Relaxed structures: P4/nmm LaOF(100) on I-42d CuInS2(110)

2 cells of LaOF(100) on 1 of CuInS2(110), with [011] along [1-11]; the film is strained by −4.2% and −4.2% in the plane and +4.2% along its normal. The learned potential PET-MAD placed the film on the substrate, for up to three pairs of terminations. DFT then relaxed up to 6 Å on each side of the interface, with the rest of the substrate held and the rest of the film rigid, and the same atoms of each slab alone.

The interface (12 Cu, 18 F, 12 In, 18 La, 18 O and 24 S atoms), relaxed in r2SCAN+rVV10:
102
Lattice="6.7768 0 0 -2.3177 6.3681 0 0 0 53.76" pbc="T T F"
S 1.046 3.769 6.615
S 5.702 0.843 6.739
In 1.35 5.997 7.348
Cu -0.854 2.984 7.415
Cu 2.058 3.312 8.597
S 4.342 3.916 8.684
In 0.067 0.03 8.764
S 2.329 0.976 8.905
S 1.138 4.064 10.59
In 5.593 3.179 10.699
Cu 1.089 6.367 10.699
S 5.591 0.704 10.824
S 2.187 0.704 12.536
Cu 0 0 12.649
In 2.23 3.184 12.649
S 4.546 4.072 12.762
S 5.705 0.888 14.479
In 3.388 0 14.592
Cu -1.159 3.184 14.592
S 1.028 3.888 14.705
S 4.416 3.888 16.423
In 0 0 16.536
Cu 2.23 3.184 16.536
S 2.316 0.888 16.649
S 1.157 4.072 18.367
Cu 3.388 0 18.479
In -1.159 3.184 18.479
S 5.575 0.704 18.592
S 2.187 0.704 20.31
Cu 0 0 20.423
In 2.23 3.184 20.423
S 4.546 4.072 20.536
S 5.705 0.888 22.254
In 3.388 0 22.366
Cu -1.159 3.184 22.366
S 1.028 3.888 22.479
S 4.393 3.919 24.147
In 6.758 0.03 24.346
Cu 2.22 3.177 24.32
S 2.313 0.882 24.418
In -1.113 3.226 26.135
S 1.208 4.056 26.188
Cu 1.035 6.348 26.266
S 5.517 0.758 26.4
S 2.117 0.591 28.076
In 2.382 2.964 28.14
S 4.519 4.164 28.128
Cu 6.651 0.126 28.26
O 1.54 3.626 29.95
O 6.083 0.445 30.166
La 1.589 5.996 30.233
La -0.661 2.761 30.286
F 3.811 2.048 30.521
F -0.6 5.119 30.761
O 0.289 2.151 32.313
O 2.493 5.306 32.301
La -2.086 6.16 32.336
F 2.636 0.534 32.449
La 2.462 2.985 32.355
F 4.825 3.65 32.459
O 6.051 0.465 34.456
F 3.709 2.107 34.489
La -0.658 2.791 34.477
O 1.508 3.648 34.46
F -0.834 5.287 34.483
La 1.57 5.976 34.466
F 2.636 0.487 36.584
O 0.3 2.124 36.583
La 2.446 2.983 36.582
F 4.866 3.671 36.584
O 2.53 5.308 36.583
La -2.101 6.168 36.582
O 6.06 0.468 38.698
F 3.723 2.103 38.696
La -0.637 2.788 38.698
O 1.513 3.652 38.698
F -0.824 5.287 38.696
La 1.593 5.972 38.698
F 2.636 0.487 40.812
O 0.3 2.124 40.811
La 2.446 2.983 40.81
F 4.866 3.671 40.812
O 2.53 5.308 40.811
La -2.101 6.168 40.81
O 6.059 0.462 42.93
F 3.715 2.102 42.926
La -0.648 2.782 42.908
O 1.512 3.646 42.93
F -0.832 5.286 42.926
La 1.582 5.966 42.908
F 2.627 0.494 45.02
F 4.856 3.678 45.02
O 0.267 2.143 45.054
La 2.44 2.993 45.094
O 2.497 5.327 45.054
La -2.107 6.177 45.094
F 3.719 2.103 47.036
F -0.828 5.287 47.036
O 5.972 0.522 47.149
La -0.663 2.798 47.058
O 1.425 3.706 47.149
La 1.566 5.982 47.058

The strained slab of P4/nmm LaOF(100) alone (18 F, 18 La and 18 O atoms), relaxed in r2SCAN+rVV10:
54
Lattice="6.7768 0 0 -2.3177 6.3681 0 0 0 30.24" pbc="T T F"
O 5.961 0.527 6.676
F 3.713 2.101 6.732
O 1.414 3.711 6.677
F -0.834 5.285 6.733
La -0.671 2.798 6.788
La 1.559 5.982 6.788
La 2.438 2.993 8.708
La -2.108 6.177 8.708
F 2.618 0.496 8.792
O 0.262 2.145 8.766
F 4.847 3.679 8.792
O 2.492 5.329 8.766
O 6.052 0.463 10.878
F 3.709 2.104 10.881
La -0.661 2.791 10.905
O 1.504 3.647 10.878
F -0.838 5.288 10.88
La 1.568 5.975 10.905
F 2.633 0.487 13
O 0.297 2.124 12.999
La 2.443 2.984 12.998
F 4.863 3.671 13
O 2.527 5.308 12.999
La -2.104 6.168 12.998
O 6.057 0.468 15.114
F 3.719 2.103 15.112
La -0.64 2.788 15.114
O 1.51 3.652 15.114
F -0.828 5.287 15.112
La 1.589 5.972 15.114
F 2.633 0.487 17.227
O 0.297 2.124 17.227
La 2.443 2.984 17.226
F 4.863 3.671 17.227
O 2.527 5.308 17.227
La -2.104 6.168 17.226
O 6.055 0.462 19.346
F 3.711 2.102 19.342
La -0.651 2.782 19.324
O 1.508 3.646 19.346
F -0.836 5.287 19.342
La 1.578 5.966 19.324
F 2.623 0.494 21.436
F 4.853 3.678 21.436
O 0.264 2.143 21.47
La 2.437 2.993 21.51
O 2.493 5.328 21.47
La -2.11 6.177 21.51
F 3.716 2.103 23.452
La -0.667 2.798 23.474
F -0.832 5.287 23.452
La 1.563 5.982 23.474
O 5.968 0.522 23.565
O 1.421 3.706 23.565
